Relaxed structures from a DFT study of an adlayer of tmeda on Al/Ni-terminated NiAl(110)

They can include metastable forms and reference structures, such as a clean host or a free molecule. Learned potentials proposed many of the starting structures, and made any amorphous part.

A slab (Al32C6H16N2Ni32), relaxed in rev-vdW-DF2 with the first 32 atoms held:
88
Lattice="9.9787 0 0 -3.3262 9.408 0 0 0 25" pbc="T T F"
Ni 0 0 6
Al 2.495 0 6
Ni 4.989 0 6
Al 7.484 0 6
Al -0.832 2.352 6
Ni 1.663 2.352 6
Al 4.158 2.352 6
Ni 6.652 2.352 6
Ni -1.663 4.704 6
Al 0.832 4.704 6
Ni 3.326 4.704 6
Al 5.821 4.704 6
Al -2.495 7.056 6
Ni 0 7.056 6
Al 2.495 7.056 6
Ni 4.989 7.056 6
Al 0.832 1.176 8.037
Ni 3.326 1.176 8.037
Al 5.821 1.176 8.037
Ni 8.316 1.176 8.037
Ni 0 3.528 8.037
Al 2.495 3.528 8.037
Ni 4.989 3.528 8.037
Al 7.484 3.528 8.037
Al -0.832 5.88 8.037
Ni 1.663 5.88 8.037
Al 4.158 5.88 8.037
Ni 6.653 5.88 8.037
Ni -1.663 8.232 8.037
Al 0.832 8.232 8.037
Ni 3.326 8.232 8.037
Al 5.821 8.232 8.037
Ni 4.999 0.012 10.044
Ni 6.638 2.332 10.045
Al -0.829 2.357 10.042
Ni 1.665 2.351 10.026
Ni -1.658 4.711 10.017
Ni 3.321 4.697 10.017
Al 5.821 4.704 10.05
Ni -0.001 7.057 10.026
Al 2.492 7.052 10.042
Ni 5.004 7.076 10.045
Ni 6.643 9.396 10.044
Al 2.495 0 10.06
Al 7.484 0 10.064
Al 4.158 2.346 10.054
Al 0.832 4.704 10.062
Al -2.495 7.063 10.054
Ni 3.346 1.187 11.984
Ni 8.323 1.181 11.955
Ni -0.001 3.523 11.983
Ni 4.984 3.505 11.964
Ni 1.665 5.885 11.983
Ni 6.658 5.903 11.965
Ni -1.682 8.221 11.983
Ni 3.32 8.227 11.956
Al 0.843 1.176 12.122
Al 7.487 3.541 12.089
Al 4.155 5.868 12.089
Al 0.821 8.232 12.123
Al 2.495 3.527 12.159
Al -0.832 5.881 12.159
Al 5.834 1.163 12.416
Al 5.809 8.246 12.416
H 8.069 1.228 14.37
H 3.576 8.185 14.373
N 6.02 1.204 14.736
N 5.626 8.21 14.736
H 4.925 3.014 14.774
H 6.695 3.212 14.785
H 4.952 6.2 14.787
H 6.722 6.399 14.777
H 0.002 0.643 15.027
H 1.666 8.77 15.03
H 3.981 0.821 15.057
C 7.391 0.76 15.112
H -2.314 8.593 15.055
C 4.255 8.654 15.114
C 5.865 2.606 15.174
C 5.782 6.807 15.176
C 4.952 0.406 15.368
C 6.695 9.008 15.366
H 7.64 1.176 16.109
H 4.008 8.239 16.111
H 5.866 2.66 16.28
H 5.781 6.755 16.282
H 5.033 0.444 16.471
H 6.615 8.971 16.47

A slab (Al32C6H16N2Ni32), relaxed in rev-vdW-DF2 with the first 32 atoms held:
88
Lattice="9.9787 0 0 -3.3262 9.408 0 0 0 25" pbc="T T F"
Ni 0 0 6
Al 2.495 0 6
Ni 4.989 0 6
Al 7.484 0 6
Al -0.832 2.352 6
Ni 1.663 2.352 6
Al 4.158 2.352 6
Ni 6.652 2.352 6
Ni -1.663 4.704 6
Al 0.832 4.704 6
Ni 3.326 4.704 6
Al 5.821 4.704 6
Al -2.495 7.056 6
Ni 0 7.056 6
Al 2.495 7.056 6
Ni 4.989 7.056 6
Al 0.832 1.176 8.037
Ni 3.326 1.176 8.037
Al 5.821 1.176 8.037
Ni 8.316 1.176 8.037
Ni 0 3.528 8.037
Al 2.495 3.528 8.037
Ni 4.989 3.528 8.037
Al 7.484 3.528 8.037
Al -0.832 5.88 8.037
Ni 1.663 5.88 8.037
Al 4.158 5.88 8.037
Ni 6.653 5.88 8.037
Ni -1.663 8.232 8.037
Al 0.832 8.232 8.037
Ni 3.326 8.232 8.037
Al 5.821 8.232 8.037
Al 2.493 0.001 10.046
Ni 9.974 0.001 10.023
Ni 1.663 2.352 10.019
Al 0.833 4.704 10.047
Ni 3.331 4.703 10.023
Ni 0 7.056 9.998
Al 2.496 7.056 10.044
Ni 4.989 7.056 10.025
Al 7.482 7.057 10.043
Ni 5.01 0.029 10.052
Al 7.484 0.008 10.066
Al 9.139 2.346 10.056
Al 4.166 2.358 10.056
Ni 6.652 2.352 10.082
Al 5.821 4.697 10.066
Ni 8.295 4.675 10.052
Ni 3.327 1.187 11.951
Ni 8.292 1.203 11.998
Ni -0.002 3.518 11.951
Ni 5.012 3.502 11.997
Ni 1.674 5.876 11.97
Ni 6.651 5.893 11.963
Ni -1.674 8.237 11.97
Ni 3.328 8.22 11.964
Al 0.821 1.177 12.137
Al 2.505 3.527 12.137
Al -0.822 5.902 12.076
Al 4.166 5.865 12.146
Al 0.822 8.211 12.076
Al 5.813 8.247 12.146
Al 5.803 1.127 12.427
Al 7.501 3.578 12.427
H 3.5 1.414 14.63
H -0.176 3.293 14.63
H 7.942 1.765 14.686
H 5.36 2.942 14.685
H -0.486 5.043 14.704
H 0.483 9.072 14.704
N 5.547 0.883 14.754
N 7.756 3.824 14.754
H 7.311 5.872 14.904
H 2.665 8.243 14.906
H 5.896 4.824 15.038
H 4.08 9.29 15.039
C 4.131 0.64 15.092
C -0.807 4.067 15.093
C 5.902 2.209 15.309
C 7.401 2.498 15.31
C 6.95 4.922 15.323
C 3.026 9.193 15.324
H 3.999 0.654 16.192
H -0.675 4.053 16.193
H 5.501 2.287 16.34
H 7.801 2.421 16.34
H 7.045 4.943 16.427
H 2.931 9.173 16.427

A slab (Al32C6H16N2Ni32), relaxed in rev-vdW-DF2 with the first 32 atoms held:
88
Lattice="9.9787 0 0 -3.3262 9.408 0 0 0 25" pbc="T T F"
Ni 0 0 6
Al 2.495 0 6
Ni 4.989 0 6
Al 7.484 0 6
Al -0.832 2.352 6
Ni 1.663 2.352 6
Al 4.158 2.352 6
Ni 6.652 2.352 6
Ni -1.663 4.704 6
Al 0.832 4.704 6
Ni 3.326 4.704 6
Al 5.821 4.704 6
Al -2.495 7.056 6
Ni 0 7.056 6
Al 2.495 7.056 6
Ni 4.989 7.056 6
Al 0.832 1.176 8.037
Ni 3.326 1.176 8.037
Al 5.821 1.176 8.037
Ni 8.316 1.176 8.037
Ni 0 3.528 8.037
Al 2.495 3.528 8.037
Ni 4.989 3.528 8.037
Al 7.484 3.528 8.037
Al -0.832 5.88 8.037
Ni 1.663 5.88 8.037
Al 4.158 5.88 8.037
Ni 6.653 5.88 8.037
Ni -1.663 8.232 8.037
Al 0.832 8.232 8.037
Ni 3.326 8.232 8.037
Al 5.821 8.232 8.037
Al 2.492 0 10.046
Ni 1.663 2.352 10.019
Al 0.834 4.704 10.046
Ni 3.332 4.705 10.023
Ni 0 7.056 9.999
Al 2.497 7.057 10.046
Ni 4.989 7.056 10.027
Al 7.482 7.055 10.046
Ni 6.646 9.407 10.023
Ni 5.009 0.029 10.053
Al 7.483 0.007 10.065
Al 9.138 2.345 10.057
Al 4.167 2.359 10.057
Ni 6.652 2.352 10.082
Al 5.822 4.697 10.065
Ni 8.296 4.675 10.053
Ni 3.325 1.185 11.948
Ni 0.002 3.519 11.948
Ni 8.289 1.198 11.998
Ni 5.016 3.506 11.998
Ni 1.674 5.875 11.971
Ni 6.651 5.888 11.967
Ni -1.673 8.236 11.971
Ni 3.328 8.224 11.967
Al 0.819 1.176 12.134
Al 2.507 3.528 12.134
Al -0.822 5.901 12.079
Al 4.166 5.867 12.149
Al 0.822 8.211 12.079
Al 5.813 8.245 12.149
Al 5.798 1.13 12.43
Al 7.508 3.574 12.43
H 3.482 1.503 14.625
H -0.155 3.201 14.624
H 7.925 1.731 14.682
H 5.381 2.973 14.682
H -0.41 4.959 14.704
H 0.41 9.153 14.704
N 5.511 0.909 14.765
N 7.795 3.795 14.765
H 7.412 5.854 14.935
H 2.568 8.258 14.934
C 4.086 0.711 15.093
C -0.758 3.994 15.093
H 5.967 4.846 15.07
H 4.012 9.266 15.069
C 5.9 2.228 15.313
C 7.406 2.476 15.313
C 7.026 4.911 15.348
C 2.954 9.201 15.348
H 3.946 0.732 16.192
H -0.618 3.972 16.192
H 5.499 2.324 16.342
H 7.807 2.38 16.342
H 7.129 4.921 16.451
H 2.851 9.191 16.451

A slab (Al32C6H16N2Ni32), relaxed in rev-vdW-DF2 with the first 32 atoms held:
88
Lattice="9.9787 0 0 -3.3262 9.408 0 0 0 25" pbc="T T F"
Ni 0 0 6
Al 2.495 0 6
Ni 4.989 0 6
Al 7.484 0 6
Al -0.832 2.352 6
Ni 1.663 2.352 6
Al 4.158 2.352 6
Ni 6.652 2.352 6
Ni -1.663 4.704 6
Al 0.832 4.704 6
Ni 3.326 4.704 6
Al 5.821 4.704 6
Al -2.495 7.056 6
Ni 0 7.056 6
Al 2.495 7.056 6
Ni 4.989 7.056 6
Al 0.832 1.176 8.037
Ni 3.326 1.176 8.037
Al 5.821 1.176 8.037
Ni 8.316 1.176 8.037
Ni 0 3.528 8.037
Al 2.495 3.528 8.037
Ni 4.989 3.528 8.037
Al 7.484 3.528 8.037
Al -0.832 5.88 8.037
Ni 1.663 5.88 8.037
Al 4.158 5.88 8.037
Ni 6.653 5.88 8.037
Ni -1.663 8.232 8.037
Al 0.832 8.232 8.037
Ni 3.326 8.232 8.037
Al 5.821 8.232 8.037
Ni 1.663 2.351 10.025
Al 4.155 2.355 10.049
Ni 6.654 2.353 10.018
Ni -1.66 4.707 10.024
Ni 3.341 4.727 10.048
Ni 4.975 7.037 10.047
Ni -0.003 7.056 10.023
Ni 1.66 9.405 10.029
Ni 6.651 9.406 10.025
Al -0.831 2.352 10.059
Al 0.836 4.706 10.058
Al 5.821 4.708 10.058
Al 2.497 7.059 10.062
Al 7.481 7.056 10.054
Al -0.834 9.407 10.061
Al 4.156 9.401 10.063
Ni 3.33 1.18 11.982
Ni 8.315 1.174 11.984
Ni 0.003 3.529 11.983
Ni 4.989 3.543 11.969
Ni 1.683 5.895 11.978
Ni 6.642 5.873 11.979
Ni -1.668 8.226 11.986
Ni 3.316 8.211 12.004
Al 5.815 1.19 12.112
Al 2.496 3.528 12.116
Al 7.488 3.529 12.133
Al -0.829 5.878 12.149
Al 0.816 8.228 12.144
Al 5.828 8.223 12.114
Al 0.835 1.175 12.154
Al 4.163 5.876 12.514
H 3.325 8.435 14.242
H 8.216 1.004 14.736
H 5.09 3.856 14.673
H 2.058 5.799 14.844
N 4.19 5.772 14.785
H 6.233 5.211 14.851
H 2.803 4.192 14.96
H 5.462 7.415 14.984
H 5.694 1.242 15.201
C 5.258 4.821 15.175
C 2.899 5.24 15.277
C 3.443 8.145 15.324
C 4.518 7.074 15.44
H 2.468 7.747 15.643
C 8.27 0.608 15.776
H 5.828 9.367 15.848
C 5.918 0.798 16.198
N 3.732 9.3 16.162
H 5.255 4.681 16.273
H 2.862 5.285 16.381
H 5.021 0.26 16.539
H 8.419 1.458 16.459
H 4.712 6.886 16.515
H 6.124 1.62 16.9

A slab (Al32C12H32N4Ni32), relaxed in rev-vdW-DF2 with the first 32 atoms held:
112
Lattice="9.9787 0 0 -3.3262 9.408 0 0 0 25" pbc="T T F"
Ni 0 0 6
Al 2.495 0 6
Ni 4.989 0 6
Al 7.484 0 6
Al -0.832 2.352 6
Ni 1.663 2.352 6
Al 4.158 2.352 6
Ni 6.652 2.352 6
Ni -1.663 4.704 6
Al 0.832 4.704 6
Ni 3.326 4.704 6
Al 5.821 4.704 6
Al -2.495 7.056 6
Ni 0 7.056 6
Al 2.495 7.056 6
Ni 4.989 7.056 6
Al 0.832 1.176 8.037
Ni 3.326 1.176 8.037
Al 5.821 1.176 8.037
Ni 8.316 1.176 8.037
Ni 0 3.528 8.037
Al 2.495 3.528 8.037
Ni 4.989 3.528 8.037
Al 7.484 3.528 8.037
Al -0.832 5.88 8.037
Ni 1.663 5.88 8.037
Al 4.158 5.88 8.037
Ni 6.653 5.88 8.037
Ni -1.663 8.232 8.037
Al 0.832 8.232 8.037
Ni 3.326 8.232 8.037
Al 5.821 8.232 8.037
Ni 0.004 0.001 10.021
Ni 5.003 0.018 10.043
Ni 1.662 2.349 10.018
Ni 6.641 2.334 10.043
Ni -1.65 4.722 10.043
Ni 3.331 4.705 10.021
Ni -0.012 7.038 10.043
Ni 4.988 7.053 10.018
Al 7.483 0.002 10.054
Al 4.16 2.349 10.062
Al 9.143 2.354 10.05
Al 0.831 4.706 10.054
Al 5.826 4.702 10.05
Al -2.493 7.053 10.062
Al 2.491 7.058 10.05
Al -0.827 9.406 10.05
Ni 3.333 1.176 11.98
Ni 8.303 1.172 11.972
Ni -0.003 3.547 11.967
Ni 4.987 3.522 11.976
Ni 1.65 5.876 11.972
Ni 6.66 5.88 11.98
Ni -1.665 8.226 11.976
Ni 3.323 8.251 11.967
Al 0.827 1.182 12.129
Al 2.486 3.529 12.116
Al 7.481 3.533 12.097
Al 4.154 5.886 12.129
Al 0.829 8.237 12.097
Al 5.812 8.233 12.116
Al 5.823 1.188 12.485
Al -0.829 5.891 12.485
H 4.461 3.316 14.444
H -2.189 8.021 14.444
H 3.831 0.79 14.78
N 5.89 1.134 14.808
H -1.057 3.741 14.814
H 0.639 4.256 14.753
H 7.159 5.496 14.781
N -0.761 5.838 14.807
H 1.218 6.51 14.85
H 2.27 8.445 14.814
H 3.965 8.962 14.754
H 7.868 1.807 14.852
H 6.644 3.103 15.013
H -0.004 7.807 15.012
C -0.341 4.477 15.198
C 2.984 9.182 15.199
H 1.555 0.626 15.299
C 6.903 2.079 15.307
H 2.968 2.856 15.263
H 4.882 5.327 15.301
C 0.254 6.782 15.306
H 6.298 7.562 15.266
C 4.537 1.387 15.385
C 4.081 2.84 15.367
C -2.113 6.092 15.386
C -2.567 7.546 15.368
H 3.258 5.329 16.049
H -0.066 0.626 16.052
C 1.006 0.36 16.215
C 4.329 5.062 16.216
H -0.281 4.399 16.302
H 3.044 9.104 16.303
H 4.513 0.984 16.417
H 6.975 2.035 16.41
H 7.842 5.689 16.417
H 0.328 6.737 16.409
N 4.506 3.645 16.513
N -2.14 8.352 16.512
H 1.386 0.97 17.049
H 4.707 5.671 17.051
H 2.688 3.472 17.63
H 6.025 8.176 17.635
C 3.786 3.295 17.728
C 7.124 8.002 17.73
H 3.939 2.238 17.985
H 7.279 6.944 17.987
H 4.157 3.904 18.566
H -2.482 8.611 18.566

A slab (Al32C12H32N4Ni32), relaxed in rev-vdW-DF2 with the first 32 atoms held:
112
Lattice="9.9787 0 0 -3.3262 9.408 0 0 0 25" pbc="T T F"
Ni 0 0 6
Al 2.495 0 6
Ni 4.989 0 6
Al 7.484 0 6
Al -0.832 2.352 6
Ni 1.663 2.352 6
Al 4.158 2.352 6
Ni 6.652 2.352 6
Ni -1.663 4.704 6
Al 0.832 4.704 6
Ni 3.326 4.704 6
Al 5.821 4.704 6
Al -2.495 7.056 6
Ni 0 7.056 6
Al 2.495 7.056 6
Ni 4.989 7.056 6
Al 0.832 1.176 8.037
Ni 3.326 1.176 8.037
Al 5.821 1.176 8.037
Ni 8.316 1.176 8.037
Ni 0 3.528 8.037
Al 2.495 3.528 8.037
Ni 4.989 3.528 8.037
Al 7.484 3.528 8.037
Al -0.832 5.88 8.037
Ni 1.663 5.88 8.037
Al 4.158 5.88 8.037
Ni 6.653 5.88 8.037
Ni -1.663 8.232 8.037
Al 0.832 8.232 8.037
Ni 3.326 8.232 8.037
Al 5.821 8.232 8.037
Ni 0.005 0.001 10.021
Ni 5.003 0.018 10.043
Ni 1.662 2.348 10.018
Ni 6.641 2.334 10.043
Ni -1.649 4.722 10.043
Ni 3.331 4.705 10.021
Ni -0.011 7.038 10.043
Ni 4.989 7.052 10.018
Al 7.484 0.002 10.054
Al 4.16 2.349 10.062
Al 9.144 2.354 10.05
Al 0.831 4.706 10.054
Al 5.826 4.702 10.051
Al -2.492 7.053 10.062
Al 2.491 7.058 10.05
Al -0.826 9.406 10.051
Ni 3.335 1.176 11.98
Ni 8.304 1.171 11.972
Ni -0.002 3.546 11.967
Ni 4.989 3.521 11.976
Ni 1.652 5.875 11.972
Ni 6.661 5.88 11.98
Ni -1.664 8.225 11.976
Ni 3.324 8.25 11.967
Al 0.829 1.181 12.13
Al 2.487 3.529 12.116
Al 7.482 3.532 12.097
Al 4.155 5.885 12.13
Al 0.829 8.236 12.097
Al 5.814 8.233 12.116
Al 5.824 1.187 12.486
Al -0.828 5.891 12.486
H 4.464 3.312 14.454
H -2.188 8.016 14.453
H 3.835 0.781 14.775
N 5.893 1.129 14.808
H -1.046 3.735 14.811
H 0.648 4.258 14.754
H 7.162 5.485 14.775
N -0.759 5.833 14.808
H 2.281 8.439 14.811
H 3.974 8.962 14.755
H 7.87 1.808 14.856
H 1.217 6.512 14.856
H 6.643 3.101 15.016
H -0.009 7.805 15.016
C -0.334 4.474 15.198
C 2.992 9.178 15.198
H 1.557 0.614 15.328
C 6.903 2.076 15.31
H 2.968 2.845 15.264
H 4.883 5.318 15.329
C 0.251 6.78 15.31
H 6.295 7.549 15.263
C 4.539 1.377 15.384
C 4.081 2.83 15.372
C -2.114 6.081 15.384
C -2.571 7.534 15.372
H -0.072 0.61 16.064
H 3.254 5.314 16.064
C 0.998 0.342 16.236
C 4.324 5.046 16.237
H -0.276 4.394 16.302
H 3.05 9.098 16.302
H 4.514 0.97 16.414
H 6.975 2.032 16.413
H 7.841 5.674 16.414
H 0.322 6.736 16.413
N 4.5 3.628 16.526
N -2.152 8.332 16.525
H 1.37 0.946 17.078
H 4.695 5.649 17.08
H 2.677 3.446 17.633
H 6.004 8.151 17.633
C 3.775 3.269 17.735
C 7.102 7.973 17.735
H 3.926 2.209 17.984
H 7.253 6.914 17.984
H 4.142 3.871 18.579
H -2.509 8.575 18.579

A slab (Al32C12H32N4Ni32), relaxed in rev-vdW-DF2 with the first 32 atoms held:
112
Lattice="9.9787 0 0 -3.3262 9.408 0 0 0 25" pbc="T T F"
Ni 0 0 6
Al 2.495 0 6
Ni 4.989 0 6
Al 7.484 0 6
Al -0.832 2.352 6
Ni 1.663 2.352 6
Al 4.158 2.352 6
Ni 6.652 2.352 6
Ni -1.663 4.704 6
Al 0.832 4.704 6
Ni 3.326 4.704 6
Al 5.821 4.704 6
Al -2.495 7.056 6
Ni 0 7.056 6
Al 2.495 7.056 6
Ni 4.989 7.056 6
Al 0.832 1.176 8.037
Ni 3.326 1.176 8.037
Al 5.821 1.176 8.037
Ni 8.316 1.176 8.037
Ni 0 3.528 8.037
Al 2.495 3.528 8.037
Ni 4.989 3.528 8.037
Al 7.484 3.528 8.037
Al -0.832 5.88 8.037
Ni 1.663 5.88 8.037
Al 4.158 5.88 8.037
Ni 6.653 5.88 8.037
Ni -1.663 8.232 8.037
Al 0.832 8.232 8.037
Ni 3.326 8.232 8.037
Al 5.821 8.232 8.037
Ni 0.005 0.001 10.021
Ni 5.003 0.018 10.043
Ni 1.662 2.348 10.018
Ni 6.641 2.334 10.043
Ni -1.649 4.722 10.043
Ni 3.331 4.705 10.021
Ni -0.011 7.038 10.043
Ni 4.988 7.052 10.018
Al 7.484 0.002 10.055
Al 4.16 2.349 10.062
Al 9.144 2.354 10.05
Al 0.831 4.706 10.055
Al 5.826 4.702 10.051
Al -2.493 7.053 10.062
Al 2.491 7.058 10.05
Al -0.827 9.406 10.051
Ni 3.335 1.176 11.981
Ni 8.304 1.171 11.972
Ni -0.003 3.545 11.967
Ni 4.988 3.52 11.977
Ni 1.652 5.875 11.972
Ni 6.661 5.88 11.98
Ni -1.664 8.224 11.977
Ni 3.323 8.249 11.967
Al 0.829 1.181 12.132
Al 2.487 3.529 12.116
Al 7.481 3.532 12.098
Al 4.155 5.885 12.132
Al 0.829 8.236 12.098
Al 5.814 8.233 12.116
Al 5.825 1.186 12.486
Al -0.828 5.89 12.486
H 4.456 3.311 14.463
H -2.197 8.014 14.464
H 3.834 0.774 14.767
N 5.89 1.129 14.809
H -1.037 3.733 14.811
H 0.654 4.266 14.758
H 7.159 5.477 14.767
N -0.763 5.833 14.809
H 2.289 8.437 14.811
H 3.98 8.969 14.758
H 7.863 1.817 14.863
H 1.21 6.522 14.863
H 6.631 3.104 15.017
H -0.023 7.808 15.017
C -0.331 4.476 15.2
C 2.995 9.18 15.2
C 6.894 2.081 15.314
H 2.957 2.832 15.261
C 0.241 6.786 15.314
H 6.283 7.536 15.261
H 1.541 0.606 15.354
C 4.532 1.369 15.382
C 4.07 2.821 15.376
H 4.868 5.31 15.353
C -2.121 6.073 15.382
C -2.583 7.525 15.376
H -0.09 0.599 16.083
H 3.236 5.303 16.083
C 0.978 0.328 16.258
H -0.275 4.396 16.304
C 4.305 5.032 16.257
H 3.052 9.1 16.304
H 4.505 0.958 16.41
H 6.962 2.039 16.417
H 7.831 5.662 16.41
H 0.309 6.743 16.418
N 4.48 3.612 16.538
N -2.174 8.315 16.539
H 1.348 0.925 17.106
H 4.675 5.63 17.105
H 2.649 3.422 17.631
H 5.973 8.126 17.63
C 3.747 3.245 17.74
C 7.07 7.949 17.74
H 3.896 2.184 17.983
H 7.219 6.887 17.983
H 4.107 3.842 18.59
H -2.548 8.545 18.591

A slab (Al32C12H32N4Ni32), relaxed in rev-vdW-DF2 with the first 32 atoms held:
112
Lattice="9.9787 0 0 -3.3262 9.408 0 0 0 25" pbc="T T F"
Ni 0 0 6
Al 2.495 0 6
Ni 4.989 0 6
Al 7.484 0 6
Al -0.832 2.352 6
Ni 1.663 2.352 6
Al 4.158 2.352 6
Ni 6.652 2.352 6
Ni -1.663 4.704 6
Al 0.832 4.704 6
Ni 3.326 4.704 6
Al 5.821 4.704 6
Al -2.495 7.056 6
Ni 0 7.056 6
Al 2.495 7.056 6
Ni 4.989 7.056 6
Al 0.832 1.176 8.037
Ni 3.326 1.176 8.037
Al 5.821 1.176 8.037
Ni 8.316 1.176 8.037
Ni 0 3.528 8.037
Al 2.495 3.528 8.037
Ni 4.989 3.528 8.037
Al 7.484 3.528 8.037
Al -0.832 5.88 8.037
Ni 1.663 5.88 8.037
Al 4.158 5.88 8.037
Ni 6.653 5.88 8.037
Ni -1.663 8.232 8.037
Al 0.832 8.232 8.037
Ni 3.326 8.232 8.037
Al 5.821 8.232 8.037
Ni 0.007 0.003 10.02
Ni 5.001 0.016 10.044
Ni 6.64 2.333 10.041
Al -0.833 2.357 10.043
Ni 1.666 2.35 10.018
Ni -1.65 4.722 10.046
Ni 3.327 4.704 10.023
Ni -0.011 7.04 10.046
Ni 4.984 7.051 10.014
Al 2.502 0 10.058
Al 7.482 0.001 10.058
Al 4.16 2.348 10.06
Al 0.83 4.707 10.055
Al 5.823 4.699 10.05
Al -2.493 7.053 10.06
Al 2.489 7.058 10.054
Ni 3.35 1.185 11.991
Ni 8.322 1.183 11.961
Ni 0 3.538 11.964
Ni 4.98 3.517 11.977
Ni 1.642 5.872 11.977
Ni 6.656 5.877 11.973
Ni -1.661 8.216 11.98
Ni 3.32 8.249 11.975
Al 0.841 1.176 12.126
Al 2.487 3.528 12.126
Al 7.477 3.528 12.097
Al 4.154 5.889 12.127
Al 0.833 8.236 12.109
Al 5.815 8.227 12.102
Al 5.837 1.195 12.483
Al -0.846 5.872 12.494
H -2.231 7.984 14.457
H 4.228 3.268 14.58
H 8.158 1.193 14.724
H 0.507 4.108 14.707
H 4.092 8.986 14.681
N 6.042 1.175 14.847
H -1.207 3.664 14.825
H 7.069 5.488 14.821
N -0.823 5.751 14.793
H 1.171 6.394 14.787
H 6.675 3.174 14.899
H 3.25 5.283 14.917
H 4.005 0.614 15.042
H -0.037 7.69 15.02
H 1.861 8.69 14.995
C 7.354 0.571 15.15
C -0.449 4.375 15.179
H 1.698 0.552 15.27
C 0.225 6.661 15.282
C 4.997 0.29 15.385
C 7.822 6.053 15.397
C -2.561 7.521 15.406
H 6.301 7.563 15.384
C 6.018 2.515 15.491
C 4.651 3.178 15.597
C 3.509 5.244 15.986
C 1.206 0.327 16.23
H 7.488 0.482 16.247
H 0.152 0.682 16.156
H 3.948 2.556 16.199
N 4.759 4.521 16.167
H -0.36 4.303 16.282
H 7.812 5.648 16.428
H 3.617 6.277 16.353
H 0.331 6.591 16.381
H 5.022 0.262 16.493
H 6.467 2.407 16.499
H 2.66 4.768 16.534
N -2.026 8.31 16.518
H 1.702 0.904 17.026
C 5.128 4.507 17.575
H 6.125 4.069 17.722
C -2.675 8.001 17.78
H 6.21 8.227 17.758
H 5.154 5.539 17.954
H 7.425 6.939 18.032
H 4.401 3.93 18.196
H -2.22 8.595 18.587
